Relaxed surfaces of Zn20BeS20 (P1)

Miller indices refer to the conventional cell with roughly a = 3.8 Å, b = 15.5 Å, c = 15.9 Å, alpha = 59.2°, beta = 90.8°, gamma = 83.4°. A slab's termination, or an adsorbate's site, needn't be the most stable one. Unless it was free, the lattice is the bulk crystal's, which may come from another functional.

A (010) slab (1 Be, 20 S and 20 Zn atoms), relaxed in r2SCAN with the first 18 atoms held:
41
Lattice="3.7763 0 0 0.1475 15.9922 0 0 0 25.571" pbc="T T F"
Zn 1.956 12.382 10.7
S 0.032 0.191 10.782
Zn 1.928 1.521 10.825
S 0.097 5.542 10.786
Zn 1.986 6.891 10.782
S 3.849 10.989 10.752
S 1.936 2.887 12.726
Zn 0.051 4.219 12.684
S 1.971 8.296 12.655
Zn 3.86 9.661 12.663
S 2.026 13.549 12.729
Zn 0.142 14.906 12.696
Zn 1.951 6.962 14.529
S 0.018 0.222 14.65
Zn 1.908 1.573 14.632
S 0.06 5.625 14.556
Zn 2.006 12.237 14.643
S 0.114 10.866 14.667
S 0.069 5.48 6.836
S 3.852 10.79 6.805
Zn 1.963 11.867 7.346
Zn 1.957 6.56 7.387
Zn 2.974 1.08 7.705
S 1.969 13.657 8.747
Zn 3.883 15.035 8.653
Zn 0.053 4.257 8.803
Zn 3.856 9.627 8.821
S 1.959 2.856 8.862
S 1.967 8.261 8.892
S 1.93 2.994 16.51
S 1.974 8.19 16.534
Zn 0.047 4.369 16.558
Zn 0.09 9.546 16.645
S 2.028 13.582 16.55
Zn 0.144 14.943 16.648
Be 1.962 6.644 17.866
Zn 1.902 1.294 18.019
Zn 1.998 11.862 18.039
S 0.071 5.828 18.35
S 0.014 0.218 18.582
S 0.11 10.788 18.596

A (010) slab (2 Be, 40 S and 40 Zn atoms), relaxed in r2SCAN with the first 36 atoms held:
82
Lattice="7.5527 0 0 0.1475 15.9922 0 0 0 27.2137" pbc="T T F"
Zn 0.051 4.219 12.421
Zn 3.828 4.219 12.421
S 1.971 8.296 12.392
S 5.747 8.296 12.392
Zn 3.86 9.661 12.4
Zn 7.636 9.661 12.4
Zn 0.142 14.906 12.433
Zn 3.918 14.906 12.433
S 1.936 2.887 12.463
S 5.713 2.887 12.463
S 2.026 13.549 12.466
S 5.802 13.549 12.466
S 0.06 5.625 14.293
S 3.836 5.625 14.293
Zn 1.951 6.962 14.265
Zn 5.727 6.962 14.265
S 0.018 0.222 14.387
S 3.795 0.222 14.387
Zn 1.908 1.573 14.368
Zn 5.685 1.573 14.368
S 0.114 10.866 14.404
S 3.891 10.866 14.404
Zn 2.006 12.237 14.38
Zn 5.783 12.237 14.38
S 1.908 3 16.244
S 5.685 3 16.244
Zn 3.798 4.323 16.2
Zn 7.574 4.323 16.2
S 1.98 8.194 16.29
S 5.757 8.194 16.29
Zn 0.107 9.589 16.35
Zn 3.884 9.589 16.35
S 2.045 13.51 16.332
S 5.821 13.51 16.332
Zn 0.155 14.88 16.298
Zn 3.932 14.88 16.298
Zn 7.239 0.829 7.234
S 1.999 13.527 8.441
S 1.916 2.809 8.478
S 5.733 2.837 8.495
S 1.981 8.181 8.456
S 5.747 8.183 8.452
S 5.802 13.506 8.45
Zn 7.675 14.804 8.643
Zn 3.802 3.903 9.019
Zn 0.088 9.264 9.005
Zn 3.865 9.283 9.014
Zn 3.905 14.555 8.969
Zn 0.068 3.943 9.055
Zn 1.971 6.985 10.432
Zn 5.73 6.991 10.43
Zn 5.794 12.35 10.428
Zn 1.981 12.362 10.419
S 0.022 0.231 10.546
S 3.797 0.256 10.521
Zn 1.895 1.583 10.486
Zn 5.709 1.577 10.501
S 0.069 5.619 10.546
S 3.848 5.59 10.521
S 0.111 10.969 10.5
S 3.881 10.988 10.505
Be 1.948 6.691 17.627
Be 5.735 7.067 18.019
S 0.072 5.875 18.07
S 3.809 5.867 18.065
S 0.015 0.318 18.167
S 3.795 0.318 18.166
Zn 1.907 1.664 18.235
Zn 5.684 1.673 18.241
S 7.645 10.723 18.334
S 3.948 10.756 18.325
Zn 5.824 12.155 18.29
Zn 1.992 12.073 18.361
Zn 5.581 8.992 19.191
Zn 0.054 4.101 19.525
Zn 3.794 4.098 19.523
Zn 3.921 14.545 19.633
Zn 0.147 14.552 19.641
S 1.923 3.03 20.119
S 5.701 3.073 20.097
S 2.033 13.497 20.206
S 5.811 13.504 20.201
